Relaxed surfaces of Ag2SeF6 (P42/mnm)

Miller indices refer to the conventional cell with roughly a = 5.1 Å, c = 10.4 Å. A slab's termination, or an adsorbate's site, needn't be the most stable one. Unless it was free, the lattice is the bulk crystal's, which may come from another functional.

A (211) slab (20 Ag, 60 F and 10 Se atoms), relaxed in r2SCAN+rVV10 with the first 38 atoms held:
90
Lattice="11.6581 0 0 4.631 10.6548 0 0 0 27.0627" pbc="T T F"
Se 11.658 5.067 11.263
Se 8.145 10.394 11.263
F 10.79 6.813 11.36
F 9.954 1.409 11.736
F 4.125 1.48 11.862
Ag 3.154 3.696 12.029
F 13.36 5.696 11.984
F 4.961 7.167 11.994
Ag 11.299 9.024 12.029
F 1.812 0.023 12.177
F 7.531 6.05 12.618
F 7.641 0.377 12.811
Ag 6.189 2.377 12.766
Ag 14.333 7.705 12.766
F 9.012 9.561 12.8
F 5.218 4.594 12.933
F 11.047 4.664 13.059
F 14.841 9.915 13.435
Se 9.343 1.006 13.531
Se 5.829 6.334 13.531
F 8.475 2.752 13.628
F 12.269 8.004 14.004
F 6.44 8.074 14.13
F 11.044 1.635 14.252
F 2.646 3.106 14.262
Ag 8.983 4.963 14.297
Ag 5.47 10.29 14.297
F 4.127 6.617 14.445
F 5.215 1.99 14.886
Ag 12.018 3.644 15.034
Ag 8.504 8.971 15.034
F 6.697 5.5 15.068
F 9.957 6.972 15.079
F 2.903 0.533 15.201
F 8.732 0.603 15.327
F 12.526 5.855 15.703
Se 3.514 2.273 15.799
Se 11.658 7.601 15.799
F 14.212 10.165 7.073
F 5.207 4.962 7.872
F 14.398 7.996 8.118
F 12.198 9.143 8.135
F 7.448 4.103 8.345
Se 13.781 9.608 8.637
F 8.364 0.82 8.809
F 5.399 2.721 8.809
F 15.925 10.049 9.231
Se 5.96 4.33 9.277
F 6.544 6.354 9.503
F 12.353 5.533 9.638
Ag 9.351 2.608 9.66
Ag 5.317 8.197 9.71
F 2.664 0.495 9.795
Ag 2.993 6.611 10.042
F 4.056 4.65 10.101
F 9.775 9.801 10.189
Ag 6.536 0.871 10.28
Ag 11.972 1.207 10.327
F 9.946 4.613 10.363
Ag 8.595 6.632 10.494
F 13.329 8.483 10.658
F 7.218 2.974 10.758
F 7.428 8.695 10.79
F 12.527 3.252 11.105
F 10.79 9.416 15.957
F 4.23 3.972 16.272
F 4.44 9.694 16.305
F 9.987 4.185 16.404
Ag 3.063 6.036 16.569
Ag 6.714 0.805 16.736
F 13.371 8.054 16.7
Ag 12.15 1.141 16.783
F 1.883 2.867 16.874
Ag 8.666 6.057 17.021
F 7.602 8.018 16.962
F 4.363 1.518 17.267
Ag 6.341 4.47 17.353
F 10.963 7.135 17.425
Ag 13.965 10.06 17.403
F 5.114 6.313 17.559
F 7.391 2.618 17.832
Se 5.698 8.338 17.786
F 10.322 1.192 18.254
F 6.259 9.946 18.253
Se 9.536 3.059 18.426
F 4.21 8.565 18.718
F 11.118 3.525 18.928
F 8.918 4.671 18.945
F 6.451 7.705 19.191
F 9.105 2.502 19.99

A (103) slab (16 Ag, 48 F and 8 Se atoms), relaxed in r2SCAN+rVV10 with the first 32 atoms held:
72
Lattice="5.1956 0 0 0 18.7581 0 0 0 26.4979" pbc="T T F"
F 3.825 6.946 11.041
F 3.969 16.325 11.041
F 4.26 4.231 11.132
F 3.533 13.61 11.132
Ag 2.598 2.705 11.841
Se 0 5.806 11.804
Ag 2.598 8.908 11.767
Ag 0 12.084 11.841
Se 2.598 15.186 11.804
Ag 0 18.287 11.767
F 0.935 7.382 12.476
F 1.662 16.761 12.476
F 1.371 4.667 12.566
F 1.227 14.046 12.566
F 0.935 1.468 12.981
F 1.662 10.847 12.981
F 4.26 5.828 13.517
F 3.533 15.207 13.517
F 3.825 2.628 13.932
F 3.969 12.007 13.932
F 3.533 9.293 14.022
F 4.26 18.672 14.022
Se 0 1.489 14.694
Ag 2.598 4.591 14.657
Ag 0 7.767 14.731
Se 2.598 10.868 14.694
Ag 0 13.97 14.657
Ag 2.598 17.146 14.731
F 0.935 3.065 15.366
F 1.662 12.444 15.366
F 1.371 0.35 15.457
F 1.227 9.729 15.457
F 2.164 0.657 7.256
F 0.433 10.036 7.256
F 4.463 1.375 7.825
F 3.33 10.754 7.825
F 4.17 8.312 8.265
F 3.623 17.691 8.265
Se 3.071 0.721 8.7
Se 4.723 10.1 8.7
F 2.474 2.516 8.876
F 0.123 11.895 8.876
Ag 2.227 7.482 9.228
Ag 0.371 16.861 9.228
F 1.261 0.219 9.637
F 1.336 9.598 9.637
Ag 0.475 2.677 9.982
Ag 2.123 12.056 9.982
F 0.988 5.792 10.143
F 1.61 15.171 10.143
F 4.073 1.309 10.881
F 3.72 10.688 10.881
F 1.122 5.987 15.616
F 1.476 15.366 15.616
F 4.208 1.504 16.355
F 3.586 10.883 16.355
Ag 4.721 4.619 16.516
Ag 3.072 13.998 16.516
F 3.934 7.077 16.861
F 3.859 16.456 16.861
Ag 4.825 9.192 17.27
Ag 2.969 18.571 17.27
F 2.721 4.779 17.621
F 5.072 14.158 17.621
Se 2.125 6.575 17.798
Se 0.473 15.954 17.798
F 1.573 8.363 18.233
F 1.025 17.742 18.233
F 0.732 5.921 18.672
F 1.865 15.3 18.672
F 3.031 6.639 19.242
F 4.762 16.018 19.242

A (101) slab (20 Ag, 60 F and 10 Se atoms), relaxed in r2SCAN+rVV10:
90
Lattice="5.1956 0 0 0 11.6581 0 0 0 36.1449" pbc="T T F"
F 1.428 1.958 7.965
F 1.17 7.787 7.965
F 3.601 0.822 8.162
F 4.193 6.651 8.162
F 1.196 5.437 8.476
F 1.401 11.267 8.476
Ag 5.02 3.333 8.936
Ag 2.773 9.162 8.936
Se 2.232 0.984 9.252
Se 0.366 6.813 9.252
F 2.917 2.969 9.776
F 4.877 8.798 9.776
F 4.735 5.208 10.308
F 3.059 11.037 10.308
F 0.436 1.319 10.397
F 2.162 7.148 10.397
Ag 2.506 4.766 11.113
Ag 0.091 10.595 11.113
Ag 0.017 3.11 11.811
Ag 2.581 8.939 11.811
F 3.443 1.352 12.309
F 4.35 7.181 12.309
F 1.161 5.612 12.796
F 1.437 11.441 12.796
F 3.906 4.432 13.077
F 3.887 10.261 13.077
F 1.55 2.079 13.598
F 1.048 7.908 13.598
Se 2.657 0.715 13.812
Se 5.136 6.545 13.812
F 3.626 2.029 14.855
F 4.168 7.858 14.855
Ag 2.605 4.238 14.957
Ag 5.188 10.067 14.957
F 1.435 0.333 15.267
F 1.163 6.162 15.267
F 4.094 5.362 16.604
F 3.699 11.191 16.604
Ag 5.107 1.521 16.653
Ag 2.687 7.35 16.653
F 1.15 3.719 16.839
F 1.447 9.548 16.839
F 1.47 0.47 18.085
F 4.068 3.124 18.06
Se 0 4.712 18.072
F 1.128 6.299 18.085
F 3.725 8.953 18.06
Se 2.598 10.541 18.072
F 4.045 5.704 19.306
F 3.748 11.533 19.306
Ag 2.509 2.073 19.492
F 1.101 4.061 19.541
Ag 0.089 7.902 19.492
F 1.496 9.89 19.541
F 4.033 3.261 20.877
F 3.76 9.09 20.877
Ag 2.59 5.185 21.188
Ag 0.007 11.014 21.188
F 1.028 1.565 21.29
F 1.57 7.394 21.29
Se 0.059 2.879 22.333
Se 2.538 8.708 22.333
F 4.148 1.516 22.547
F 3.646 7.345 22.547
F 1.29 4.991 23.068
F 1.308 10.82 23.068
F 4.034 3.811 23.349
F 3.759 9.64 23.349
F 0.846 2.242 23.836
F 1.752 8.071 23.836
Ag 2.615 0.484 24.334
Ag 5.179 6.314 24.334
Ag 2.689 4.658 25.032
Ag 5.104 10.487 25.032
F 3.033 2.276 25.748
F 4.76 8.105 25.748
F 0.461 4.216 25.836
F 2.137 10.045 25.836
F 0.319 0.625 26.368
F 2.279 6.455 26.368
Se 4.83 2.611 26.893
Se 2.964 8.44 26.893
Ag 2.422 0.261 27.209
Ag 0.175 6.09 27.209
F 3.999 3.986 27.669
F 3.794 9.815 27.669
F 1.003 2.772 27.983
F 1.595 8.601 27.983
F 4.026 1.636 28.18
F 3.767 7.465 28.18

A (110) slab (12 Ag, 36 F and 6 Se atoms), relaxed in r2SCAN+rVV10:
54
Lattice="7.3477 0 0 0 10.4364 0 0 0 25.6252" pbc="T T F"
F 0 0 7.14
F 3.674 3.983 7.96
F 3.674 6.453 7.96
F 1.343 1.439 8.837
F 6.005 1.439 8.837
F 1.343 8.997 8.837
F 6.005 8.997 8.837
Se 0 0 8.904
Ag 3.674 1.598 9.13
F 1.722 5.218 9.094
F 5.626 5.218 9.094
Ag 3.674 8.838 9.13
Ag 0 3.476 9.202
Se 3.674 5.218 9.244
Ag 0 6.96 9.202
F 3.674 3.481 10.479
F 3.674 6.956 10.479
F 3.674 0 10.865
F 0 0 10.992
F 0 3.768 11.503
F 0 6.669 11.503
Se 3.674 0 12.813
F 2.345 1.411 12.813
F 5.003 1.411 12.813
Ag 0 1.575 12.813
Ag 3.674 3.529 12.813
Se 0 5.218 12.813
F 1.926 5.218 12.813
F 5.422 5.218 12.813
Ag 3.674 6.907 12.813
Ag 0 8.862 12.813
F 2.345 9.025 12.813
F 5.003 9.025 12.813
F 0 3.768 14.122
F 0 6.669 14.122
F 0 0 14.633
F 3.674 0 14.761
F 3.674 3.481 15.146
F 3.674 6.956 15.146
Ag 0 3.476 16.424
Se 3.674 5.218 16.381
Ag 0 6.96 16.424
Ag 3.674 1.598 16.496
F 1.722 5.218 16.531
F 5.626 5.218 16.531
Ag 3.674 8.838 16.496
Se 0 0 16.721
F 1.343 1.439 16.788
F 6.005 1.439 16.788
F 1.343 8.997 16.788
F 6.005 8.997 16.788
F 3.674 3.983 17.665
F 3.674 6.453 17.665
F 0 0 18.485

A (210) slab (20 Ag, 60 F and 10 Se atoms), relaxed in r2SCAN+rVV10 with the first 41 atoms held:
90
Lattice="10.4364 0 0 0 11.6177 0 0 0 27.9503" pbc="T T F"
F 3.783 0.743 11.456
F 6.653 0.743 11.456
F 0 0.613 11.847
F 1.435 5.902 11.781
F 9.001 5.902 11.781
F 5.218 6.293 11.911
Ag 1.695 8.132 12.525
Se 5.218 8.132 12.525
Ag 8.742 8.132 12.525
F 5.218 9.972 13.138
F 0 4.034 13.202
F 1.435 10.363 13.268
F 9.001 10.363 13.268
F 3.783 3.904 13.593
F 6.653 3.904 13.593
Se 0 0 13.686
Ag 3.523 0 13.686
Ag 6.913 0 13.686
F 3.783 7.714 13.78
F 6.653 7.714 13.78
F 1.435 1.255 14.105
F 9.001 1.255 14.105
F 5.218 1.646 14.235
F 0 7.584 14.171
Ag 1.695 3.485 14.848
Se 5.218 3.485 14.848
Ag 8.742 3.485 14.848
F 5.218 5.325 15.461
F 0 11.005 15.526
F 1.435 5.716 15.592
F 9.001 5.716 15.592
F 3.783 10.874 15.917
F 6.653 10.874 15.917
Se 0 6.971 16.01
Ag 3.523 6.971 16.01
Ag 6.913 6.971 16.01
F 3.783 3.067 16.103
F 6.653 3.067 16.103
F 1.435 8.226 16.428
F 9.001 8.226 16.428
F 0 2.937 16.494
F 0 9.981 7.499
F 5.218 11.596 8.673
F 1.259 8.465 8.952
F 9.177 8.465 8.952
Se 0 9.641 9.208
F 1.756 11.059 9.331
F 8.68 11.059 9.331
F 3.941 2.679 9.623
F 6.496 2.679 9.623
F 0 5.618 9.723
Ag 3.798 10.177 9.673
Ag 6.638 10.177 9.673
Ag 1.559 1.443 10.131
Ag 8.877 1.443 10.131
Se 5.218 1.597 10.371
F 1.548 3.607 10.582
F 8.888 3.607 10.582
F 0 8.841 11.132
F 3.789 8.515 11.219
F 6.647 8.515 11.219
Ag 3.527 4.649 11.338
Ag 6.909 4.649 11.338
Se 0 4.78 11.259
F 5.218 2.785 11.682
F 5.218 8.744 16.023
Ag 1.743 10.394 17.054
Ag 8.693 10.394 17.054
Se 5.218 10.176 17.157
Ag 1.714 4.123 17.646
Ag 8.722 4.123 17.646
F 0 6.118 17.721
F 3.338 5.582 17.814
F 7.098 5.582 17.814
F 3.894 9.314 18.062
F 6.542 9.314 18.062
Ag 3.48 1.825 18.24
Ag 6.956 1.825 18.24
F 1.518 0.693 18.288
F 8.918 0.693 18.288
F 5.218 0.269 18.478
F 5.218 3.104 18.777
Se 0 1.816 19.027
Se 5.218 5.24 19.037
F 5.218 6.932 19.42
F 1.264 2.75 19.886
F 9.173 2.75 19.886
F 4.004 4.922 20.225
F 6.432 4.922 20.225
F 0 0.681 20.288

A (102) slab (12 Ag, 36 F and 6 Se atoms), relaxed in r2SCAN+rVV10 with the first 22 atoms held:
54
Lattice="5.1956 0 0 0 14.7273 0 0 0 26.9555" pbc="T T F"
Ag 2.598 4.362 11.362
F 3.969 13.894 11.586
F 1.371 6.428 11.688
Ag 0 1.233 11.912
F 3.533 11.249 12.208
F 4.26 7.753 12.392
Se 2.598 12.926 12.557
F 0.935 3.373 12.723
F 1.662 14.603 12.907
Ag 0 9.892 13.202
F 3.825 4.697 13.427
F 1.227 11.959 13.529
Ag 2.598 6.764 13.753
F 4.26 2.053 14.049
F 3.533 13.283 14.233
Se 0 3.73 14.398
F 1.662 8.904 14.564
F 0.935 5.407 14.748
Ag 2.598 0.696 15.043
F 3.969 10.228 15.268
F 1.371 2.763 15.37
Ag 0 12.294 15.594
F 2.098 1.15 7.298
F 4.448 1.866 7.634
F 2.521 3.273 8.429
F 3.488 14.343 8.592
Se 3.06 1.504 8.661
F 4.684 7.708 8.666
F 1.406 6.329 9.226
Ag 0.512 3.628 9.532
Ag 0.273 13.889 9.615
F 1.261 1.286 9.719
F 4.437 5.523 10.066
F 1.381 8.652 10.144
Se 0.218 7.16 10.16
F 3.949 2.708 10.703
F 1.614 12.622 10.954
Ag 2.408 9.142 12.131
Ag 5.005 7.514 14.825
F 4.212 4.034 16.001
F 1.351 13.949 16.252
F 3.978 8.004 16.812
Se 2.816 9.496 16.796
F 1.839 11.133 16.889
F 3.859 0.643 17.237
Ag 2.871 2.767 17.341
Ag 3.11 13.028 17.423
F 4.004 10.327 17.729
Se 0.462 0.425 18.294
F 2.087 8.948 18.289
F 0.89 2.313 18.363
F 5.119 13.384 18.526
F 1.85 0.063 19.322
F 4.696 0.779 19.658

A (001) slab (4 Ag, 12 F and 2 Se atoms), relaxed in r2SCAN+rVV10:
18
Lattice="5.1956 0 0 0 5.1956 0 0 0 23.0078" pbc="T T F"
Ag 2.598 2.598 7.356
F 4.187 1.009 7.483
F 1.009 4.187 7.483
Se 0 0 8.846
F 1.363 1.363 8.991
F 3.833 3.833 8.991
F 4.278 0.918 10.275
F 0.918 4.278 10.275
Ag 2.598 2.598 10.65
Ag 0 0 12.357
F 1.68 1.68 12.733
F 3.516 3.516 12.733
F 3.96 1.235 14.017
F 1.235 3.96 14.017
Se 2.598 2.598 14.162
F 1.589 1.589 15.524
F 3.606 3.606 15.524
Ag 0 0 15.651

A (211) slab (20 Ag, 60 F and 10 Se atoms), relaxed in r2SCAN+rVV10 with the first 32 atoms held:
90
Lattice="11.6581 0 0 4.631 10.6548 0 0 0 25.2985" pbc="T T F"
F 12.269 5.47 10.854
F 6.44 5.54 10.98
F 2.646 0.573 11.112
Ag 8.983 2.429 11.147
Ag 5.47 7.757 11.147
F 15.675 9.757 11.101
F 4.127 4.084 11.294
F 9.846 10.111 11.736
Ag 12.018 1.111 11.884
F 6.697 2.967 11.918
F 9.957 4.438 11.929
Ag 8.504 6.438 11.884
F 7.534 8.654 12.051
F 13.363 8.725 12.177
F 12.526 3.321 12.553
Se 11.658 5.067 12.649
Se 8.145 10.394 12.649
F 10.79 6.813 12.746
F 9.954 1.409 13.122
F 4.125 1.48 13.248
Ag 3.154 3.696 13.415
F 13.36 5.696 13.369
F 4.961 7.167 13.38
Ag 11.299 9.024 13.415
F 1.812 0.023 13.562
F 7.531 6.05 14.004
F 7.641 0.377 14.197
Ag 6.189 2.377 14.152
Ag 14.333 7.705 14.152
F 9.012 9.561 14.186
F 5.218 4.594 14.319
F 11.047 4.664 14.445
F 10.196 2.186 7.278
F 6.075 0.977 7.726
Ag 8.176 1.52 7.723
F 10.248 8.039 7.731
F 12.61 4.482 7.869
F 1.669 1.106 7.991
Ag 3.871 1.564 8.161
Se 8.468 7.786 8.183
F 8.241 9.65 8.208
Se 11.786 2.64 8.439
F 8.875 6.062 8.607
F 4.655 3.855 8.747
F 14.586 9.521 8.67
Ag 11.478 6.27 8.777
F 6.791 7.695 9.009
F 10.626 3.684 9.269
Ag 5.925 10.009 9.407
F 11.11 1.302 9.458
F 7.4 3.034 9.484
Ag 2.658 5.092 9.463
F 12.332 8.452 9.549
Ag 10.664 10.285 9.512
F 12.905 2.893 9.834
F 9.052 8.084 9.81
F 3.477 7.175 10.017
F 5.137 1.941 10.325
Se 14.011 9.006 10.286
Se 5.756 3.643 10.392
F 13.241 10.653 10.434
Se 5.902 6.491 14.907
F 14.706 10.136 14.864
Se 9.305 1.128 15.013
F 6.521 8.193 14.973
F 8.181 2.959 15.282
F 2.606 2.05 15.489
F 10.411 7.241 15.465
F 10.984 1.682 15.749
Ag 9 5.043 15.835
F 4.258 7.1 15.815
F 12.207 8.832 15.84
Ag 5.625 10.504 15.787
Ag 5.734 0.126 15.892
F 12.691 6.45 16.03
F 4.867 2.44 16.289
Ag 11.839 3.865 16.522
F 8.73 0.613 16.629
F 7.003 6.279 16.552
F 2.784 4.072 16.692
Se 11.53 7.494 16.86
F 3.417 0.484 17.09
Se 3.19 2.348 17.115
Ag 7.787 8.57 17.137
F 9.989 9.028 17.308
F 10.706 5.652 17.43
F 1.41 2.095 17.568
Ag 15.141 8.614 17.576
F 5.583 9.157 17.572
F 13.12 7.948 18.021

A (102) slab (12 Ag, 36 F and 6 Se atoms), relaxed in r2SCAN+rVV10 with the first 20 atoms held:
54
Lattice="5.1956 0 0 0 14.7273 0 0 0 25.5475" pbc="T T F"
F 3.825 8.363 10.882
F 1.227 0.898 10.984
Ag 2.598 10.43 11.208
F 4.26 5.719 11.504
F 3.533 2.222 11.688
Se 0 7.396 11.853
F 1.662 12.569 12.019
F 0.935 9.073 12.203
Ag 2.598 4.362 12.498
F 3.969 13.894 12.723
F 1.371 6.428 12.825
Ag 0 1.233 13.049
F 3.533 11.249 13.345
F 4.26 7.753 13.529
Se 2.598 12.926 13.694
F 0.935 3.373 13.86
F 1.662 14.603 14.044
Ag 0 9.892 14.339
F 3.825 4.697 14.564
F 1.227 11.959 14.666
F 2.472 12.001 7.306
F 4.2 5.768 7.754
F 4.599 13.344 7.84
Se 4.041 11.564 8.171
F 2.003 1.504 8.29
Ag 1.608 14.007 8.344
F 3.257 10.088 8.844
Ag 0.49 4.889 8.91
F 4.149 2.638 9.233
Ag 2.895 6.5 9.271
F 0.219 11.468 9.431
F 3.221 12.363 9.537
F 3.468 0.404 9.945
Se 2.688 2.01 10.004
F 2.046 4.202 10.206
F 0.994 7.286 10.232
Ag 0.07 13.643 10.719
Ag 2.668 6.679 14.828
F 4.644 1.393 15.342
F 3.592 13.036 15.315
Se 0.09 3.585 15.544
F 0.87 5.191 15.603
F 0.623 7.959 16.01
F 2.817 8.855 16.116
F 1.551 2.956 16.315
Ag 0.297 13.822 16.277
Ag 3.088 0.706 16.638
F 0.659 10.234 16.703
Ag 4.206 6.315 17.203
F 4.601 4.091 17.258
Se 1.443 8.758 17.377
F 2.001 6.978 17.708
F 1.602 14.554 17.794
F 5.07 8.321 18.242

A (211) slab (32 Ag, 96 F and 16 Se atoms), relaxed in r2SCAN+rVV10 with the first 52 atoms held:
144
Lattice="11.6581 0 0 4.631 10.6548 0 0 0 33.8667" pbc="T T F"
F 8.475 2.752 13.628
F 12.269 8.004 14.004
F 6.44 8.074 14.13
F 11.044 1.635 14.252
F 2.646 3.106 14.262
Ag 8.983 4.963 14.297
Ag 5.47 10.29 14.297
F 4.127 6.617 14.445
F 5.215 1.99 14.886
Ag 12.018 3.644 15.034
Ag 8.504 8.971 15.034
F 6.697 5.5 15.068
F 9.957 6.972 15.079
F 2.903 0.533 15.201
F 8.732 0.603 15.327
F 12.526 5.855 15.703
Se 3.514 2.273 15.799
Se 11.658 7.601 15.799
F 10.79 9.346 15.896
F 9.954 3.943 16.272
F 4.125 4.013 16.398
F 13.36 8.229 16.52
F 4.961 9.701 16.53
Ag 6.668 0.902 16.565
Ag 3.154 6.23 16.565
F 1.812 2.557 16.713
F 7.531 8.584 17.154
F 4.381 1.44 17.336
F 7.641 2.911 17.347
Ag 6.189 4.911 17.302
Ag 14.333 10.238 17.302
F 5.218 7.127 17.469
F 11.047 7.198 17.595
F 10.21 1.794 17.971
Se 9.343 3.54 18.067
Se 5.829 8.867 18.067
F 8.475 5.286 18.164
F 12.269 10.537 18.54
F 6.44 10.607 18.666
Ag 12.497 2.169 18.833
F 11.044 4.169 18.788
F 2.646 5.64 18.798
Ag 8.983 7.496 18.833
F 4.127 9.151 18.981
F 5.215 4.523 19.422
Ag 3.873 0.85 19.57
Ag 12.018 6.178 19.57
F 6.697 8.034 19.604
F 9.957 9.505 19.615
F 2.903 3.067 19.737
F 8.732 3.137 19.863
F 12.526 8.388 20.239
F 14.115 10.556 7.471
F 5.31 5.518 8.056
F 7.477 4.439 8.524
F 14.342 8.385 8.499
F 12.171 9.592 8.726
F 5.363 3.187 8.788
Se 13.839 10.037 9.076
F 8.425 1.226 9.278
Se 6.007 4.706 9.415
F 15.994 10.285 9.379
Ag 5.17 8.223 9.682
F 6.769 6.687 9.771
F 2.648 0.696 10.109
Ag 6.288 1.022 10.106
F 4.003 4.969 10.218
Ag 14.391 6.713 10.256
F 9.229 9.967 10.345
Ag 11.864 1.614 10.354
F 11.948 6.649 10.426
F 9.632 5.217 10.537
Ag 9.259 2.969 10.591
F 12.827 3.538 10.616
F 6.96 3.194 10.832
F 13.45 8.769 11.024
Ag 8.647 7.35 11.059
F 6.871 9.229 11.23
Se 11.425 5.162 11.451
Se 3.309 0.002 11.557
F 4.408 1.659 11.551
F 9.943 0.947 11.656
Ag 11.289 8.916 11.789
Ag 3.056 3.658 11.947
F 4.909 7.174 12.017
F 1.822 0.861 12.376
F 12.9 5.446 12.522
F 10.633 6.35 12.493
F 7.44 5.85 12.577
F 10.819 3.924 12.75
F 9.243 8.944 12.769
Ag 6.26 2.541 12.907
Ag 14.286 7.613 12.908
F 7.663 0.246 12.971
F 5.053 4.642 13.01
Se 5.808 6.313 13.515
Se 9.331 0.916 13.568
F 14.753 9.87 13.702
F 6.248 1.27 20.164
Se 11.67 10.225 20.298
Se 3.535 4.828 20.351
F 8.707 0.24 20.895
F 4.289 6.499 20.857
Ag 6.714 3.528 20.958
Ag 14.741 8.599 20.959
F 11.758 2.197 21.098
F 10.182 7.216 21.117
F 13.561 5.29 21.29
F 8.1 5.694 21.345
F 10.368 4.791 21.374
F 7.521 10.28 21.49
F 4.433 3.966 21.85
Ag 6.287 7.483 21.919
Ag 9.712 2.225 22.078
F 11.057 10.193 22.211
Se 1.402 0.483 22.31
F 4.935 9.482 22.316
Se 9.576 5.979 22.416
F 2.472 1.911 22.637
F 7.551 2.371 22.843
Ag 12.354 3.791 22.808
F 14.041 7.946 23.035
F 11.369 5.923 23.33
F 8.174 7.602 23.25
Ag 11.742 8.172 23.275
F 9.053 4.491 23.441
F 11.771 1.174 23.521
Ag 9.136 9.527 23.512
Ag 6.609 4.427 23.611
F 5.34 6.171 23.649
Ag 14.712 10.118 23.761
F 6.695 10.445 23.758
F 2.573 4.453 24.096
Ag 4.172 2.917 24.184
F 5.007 0.856 24.488
Se 3.335 6.434 24.452
F 12.576 9.915 24.588
Se 7.162 1.104 24.791
F 8.83 1.549 25.141
F 3.979 7.954 25.079
F 13.524 6.701 25.342
F 6.658 2.755 25.368
F 4.033 5.622 25.81
F 6.886 0.584 26.396

A (103) slab (24 Ag, 72 F and 12 Se atoms), relaxed in r2SCAN+rVV10 with the first 36 atoms held:
108
Lattice="5.1956 0 0 0 18.7581 0 0 0 32.2792" pbc="T T F"
F 4.26 5.828 13.517
F 3.533 15.207 13.517
F 3.825 2.628 13.932
F 3.969 12.007 13.932
F 3.533 9.293 14.022
F 4.26 18.672 14.022
Se 0 1.489 14.694
Ag 2.598 4.591 14.657
Ag 0 7.767 14.731
Se 2.598 10.868 14.694
Ag 0 13.97 14.657
Ag 2.598 17.146 14.731
F 0.935 3.065 15.366
F 1.662 12.444 15.366
F 1.371 0.35 15.457
F 1.227 9.729 15.457
F 1.662 6.53 15.872
F 0.935 15.909 15.872
F 4.26 1.51 16.407
F 3.533 10.889 16.407
F 3.969 7.69 16.822
F 3.825 17.069 16.822
F 3.533 4.975 16.913
F 4.26 14.354 16.913
Ag 2.598 0.274 17.548
Ag 0 9.653 17.548
Ag 0 3.45 17.622
Se 2.598 6.551 17.585
Ag 2.598 12.829 17.622
Se 0 15.93 17.585
F 1.227 5.412 18.348
F 1.662 8.127 18.257
F 1.371 14.791 18.348
F 0.935 17.506 18.257
F 1.662 2.213 18.763
F 0.935 11.592 18.763
F 2.008 0.323 7.3
F 0.59 9.702 7.3
F 4.34 0.971 7.855
F 3.453 10.35 7.855
F 4.334 7.925 8.172
F 3.46 17.304 8.172
Se 2.951 0.325 8.722
Se 4.842 9.704 8.722
F 2.404 2.11 8.94
F 0.194 11.489 8.94
Ag 2.53 7.189 9.357
Ag 0.068 16.568 9.357
F 1.482 9.248 9.693
F 1.116 18.627 9.693
Ag 0.373 2.294 10.035
Ag 2.225 11.673 10.035
F 1.267 5.547 10.362
F 1.331 14.926 10.362
F 4.274 4.022 10.8
F 3.52 13.401 10.8
F 3.916 0.926 10.935
F 3.878 10.305 10.935
F 4.411 7.118 11.022
F 3.383 16.497 11.022
Ag 2.625 2.587 11.759
Se 0.09 5.59 11.804
Ag 5.169 11.967 11.759
Se 2.508 14.969 11.804
Ag 2.54 8.707 11.857
Ag 0.057 18.086 11.857
F 1.222 4.291 12.627
F 1.238 6.829 12.566
F 1.375 13.67 12.627
F 1.36 16.208 12.566
F 0.965 1.415 13.013
F 1.633 10.794 13.013
F 3.563 6.625 19.266
F 4.231 16.004 19.266
F 3.836 1.211 19.713
F 3.82 3.75 19.653
F 3.958 10.59 19.713
F 3.973 13.129 19.653
Ag 2.655 8.713 20.422
Ag 5.138 18.092 20.422
Se 2.687 2.45 20.475
Ag 0.027 5.453 20.521
Se 5.106 11.829 20.475
Ag 2.571 14.832 20.521
F 1.813 0.922 21.257
F 1.318 7.115 21.344
F 0.785 10.301 21.257
F 1.28 16.494 21.344
F 1.676 4.019 21.479
F 0.922 13.398 21.479
F 3.865 2.493 21.917
F 3.929 11.872 21.917
Ag 2.971 5.746 22.244
Ag 4.823 15.125 22.244
F 3.714 8.172 22.586
F 4.079 17.551 22.586
Ag 5.127 0.852 22.922
Ag 2.666 10.231 22.922
F 5.002 5.931 23.339
F 2.791 15.31 23.339
Se 0.353 7.715 23.557
Se 2.245 17.094 23.557
F 1.736 0.115 24.107
F 0.862 9.494 24.107
F 1.742 7.069 24.425
F 0.855 16.448 24.425
F 4.606 7.717 24.979
F 3.188 17.096 24.979
